Relaxed point defects in Nb3Al2C (P4132)

Each is one defect in a periodic cell, named by the atoms that it adds and removes. Nearby atoms may have rearranged, and its site needn't be the most stable one. Unless it was free, the lattice is the bulk crystal's, which may come from another functional.

One interstitial Be atom (Al32BeC16Nb48), relaxed in r2SCAN with the lattice free:
97
Lattice="-7.0939 -7.0941 -7.1357 -7.0891 -7.089 7.126 -7.1119 7.1071 -7.1306" pbc="T T T"
Al -12.916 -1.254 -11.988
Al -11.147 -0.492 -10.208
Nb -12.096 -3.227 -9.822
Al -16.46 -2.26 -9.444
Nb -13.874 -0.881 -9.246
Nb -14.5 -4.427 -8.61
Al -11.907 1.251 -8.396
C -13.297 -2.657 -8.039
Nb -9.176 0.313 -8.043
Al -10.13 -4.05 -7.652
Al -17.205 -4.047 -7.682
Al -10.114 3.036 -7.61
Nb -11.527 -1.453 -7.469
Nb -15.073 -2.08 -6.833
Nb -7.973 -2.082 -6.838
Nb -7.964 5.015 -6.818
Al -20.768 -6.599 -6.66
Al -13.681 -6.582 -6.642
Al -13.694 0.506 -6.635
Nb -12.727 -3.857 -6.257
C -9.741 -0.886 -6.264
C -16.857 -7.963 -6.243
Al -15.462 -4.807 -5.871
Al -8.328 -4.814 -5.888
Al -8.357 2.291 -5.852
Nb -18.046 -6.182 -5.697
Nb -10.941 -6.203 -5.682
Nb -10.95 0.88 -5.675
Nb -10.327 -2.655 -5.056
Al -12.906 -8.362 -4.856
Al -12.922 -1.27 -4.866
Al -5.863 -1.087 -4.911
Nb -15.64 -7.403 -4.476
Nb -8.53 -7.402 -4.473
C -11.518 -4.428 -4.474
C -4.468 -4.393 -4.472
Be -5.651 -3.211 -4.473
Nb -8.556 -0.304 -4.471
C -11.519 2.659 -4.471
Al -14.7 -3.038 -4.091
Al -7.59 4.063 -4.077
Al -7.773 -2.997 -4.031
Nb -13.295 -5.627 -3.914
Nb -6.198 -5.608 -3.88
Nb -6.205 1.467 -3.886
Nb -16.861 -4.997 -3.256
Nb -9.73 -4.996 -3.269
Nb -9.74 2.09 -3.267
Al -11.123 -7.592 -3.09
Al -11.151 -0.503 -3.091
Al -4.045 -0.531 -3.055
Nb -12.087 -10.336 -2.706
C -15.081 -6.186 -2.71
C -7.961 -6.209 -2.676
Nb -12.097 -3.23 -2.692
C -7.974 0.882 -2.678
Nb -4.898 -3.31 -2.383
Al -16.461 -9.361 -2.311
Al -16.444 -2.275 -2.292
Al -9.41 -2.256 -2.246
Nb -13.863 -7.957 -2.14
Nb -13.875 -0.896 -2.125
Nb -6.779 -0.886 -2.104
Nb -14.52 -11.53 -1.529
Nb -14.488 -4.436 -1.49
Nb -7.406 -4.445 -1.448
Al -11.892 -5.816 -1.314
Al -11.895 1.254 -1.333
Al -4.81 1.271 -1.291
C -13.319 -9.712 -0.977
Nb -9.173 -6.776 -0.908
C -13.293 -2.656 -0.908
Nb -9.173 0.316 -0.9
Nb -2.075 0.309 -0.904
C -6.237 -2.63 -0.84
Al -10.133 -4.057 -0.502
Nb -11.504 -8.543 -0.369
Nb -11.513 -1.461 -0.327
Nb -4.42 -1.429 -0.289
Nb -7.992 -2.086 0.323
Al -13.693 -6.54 0.429
Nb -12.638 -11.052 0.564
C -9.74 -7.988 0.859
Nb -12.719 -3.852 0.875
Nb -5.613 -3.862 0.889
C -2.63 -0.888 0.887
Al -8.357 -4.826 1.274
Nb -10.953 -6.219 1.452
Nb -10.342 -9.751 2.063
Nb -10.322 -2.654 2.097
Nb -3.204 -2.663 2.1
Nb -8.547 -7.419 2.656
C -11.521 -4.431 2.657
Al -7.587 -3.043 3.039
Nb -6.192 -5.651 3.219
Nb -9.746 -5.008 3.865
C -7.967 -6.225 4.431
